Relaxed surfaces of GaIn5As6Te6Zn6 (Pm)

Miller indices refer to the conventional cell with roughly a = 8.6 Å, b = 12.8 Å, c = 6.1 Å, beta = 90.1°. A slab's termination, or an adsorbate's site, needn't be the most stable one. Unless it was free, the lattice is the bulk crystal's, which may come from another functional.

A (100) slab (12 As, 2 Ga, 10 In, 12 Te and 12 Zn atoms), relaxed in r2SCAN+rVV10 with the first 22 atoms held:
48
Lattice="6.0482 0 0 0 12.8028 0 0 0 29.3955" pbc="T T F"
Ga 0.02 0 11.371
In 0.009 4.238 11.375
In 0.009 8.565 11.375
As 1.41 2.019 11.564
As 1.481 6.401 11.571
As 1.41 10.784 11.564
Zn 2.85 2.074 13.508
Zn 2.85 10.729 13.508
Te 4.492 0 13.594
Zn 2.845 6.401 13.558
Te 4.364 4.243 13.668
Te 4.364 8.56 13.668
Te 1.404 2.115 15.73
Te 1.328 6.401 15.728
Te 1.404 10.688 15.73
Zn 5.889 0 15.878
Zn 5.864 4.231 15.856
Zn 5.864 8.572 15.856
As 4.485 4.249 17.84
As 4.485 8.554 17.84
As 4.607 0 17.941
In 3.016 6.401 18.028
Te 1.544 2.12 7.003
Te 1.482 6.401 6.987
Te 1.544 10.683 7.003
Zn 0.242 4.245 7.735
Zn 0.242 8.557 7.735
Zn 0.275 0 7.782
As 4.481 4.252 9.284
As 4.481 8.55 9.284
As 4.592 0 9.422
In 2.99 6.401 9.41
In 3.005 2.095 9.458
In 3.005 10.708 9.458
In 3.024 2.092 18.054
In 3.024 10.711 18.054
Ga 6.042 0 19.948
In 5.993 4.232 19.996
In 5.993 8.571 19.996
As 1.382 2.027 20.104
As 1.428 6.401 20.12
As 1.382 10.776 20.104
Zn 3.227 2.092 21.612
Zn 3.227 10.711 21.612
Zn 3.222 6.401 21.677
Te 4.639 0 22.228
Te 4.457 4.24 22.403
Te 4.457 8.563 22.403

A (010) slab (12 As, 2 Ga, 10 In, 12 Te and 12 Zn atoms), relaxed in r2SCAN+rVV10:
48
Lattice="8.5578 0 0 0.0223 12.0964 0 0 0 27.1428" pbc="T T F"
As 1.163 10.789 6.893
Te 5.313 10.76 6.998
In 7.678 9.518 7.672
Zn 3.08 9.675 7.675
As 7.449 1.728 8.935
Te 3.259 1.723 9.095
In 0.925 0.117 9.159
Zn 5.508 0.311 9.177
As 7.425 7.497 9.323
Te 3.25 7.569 9.268
Zn 5.438 6.333 9.912
In 0.946 6.141 9.968
In 7.633 2.68 11.297
Te 5.314 10.632 11.32
Zn 3.106 2.927 11.361
As 1.149 10.636 11.386
Zn 3.094 9.194 11.542
Te 5.318 4.417 11.571
In 7.645 9.023 11.584
As 1.136 4.332 11.742
Zn 5.452 0.003 13.495
As 7.523 1.289 13.542
Ga 0.974 11.918 13.461
Te 3.172 1.425 13.575
Zn 5.463 6.052 13.648
As 7.534 7.338 13.601
Te 3.183 7.473 13.568
Ga 0.963 5.869 13.682
As 1.147 10.38 15.401
In 7.634 2.975 15.559
Zn 3.083 3.145 15.601
Te 5.329 10.465 15.572
As 1.138 4.588 15.756
Te 5.303 4.584 15.822
In 7.644 8.729 15.846
Zn 3.117 8.976 15.782
In 0.935 0.093 17.174
Zn 5.427 0.285 17.231
As 7.414 1.449 17.82
Te 3.239 1.521 17.875
In 0.936 6.165 17.984
Zn 5.519 6.359 17.966
Te 3.271 7.771 18.047
As 7.46 7.776 18.208
In 7.666 3.47 19.471
Zn 3.069 3.626 19.468
Te 5.302 4.711 20.145
As 1.152 4.741 20.25
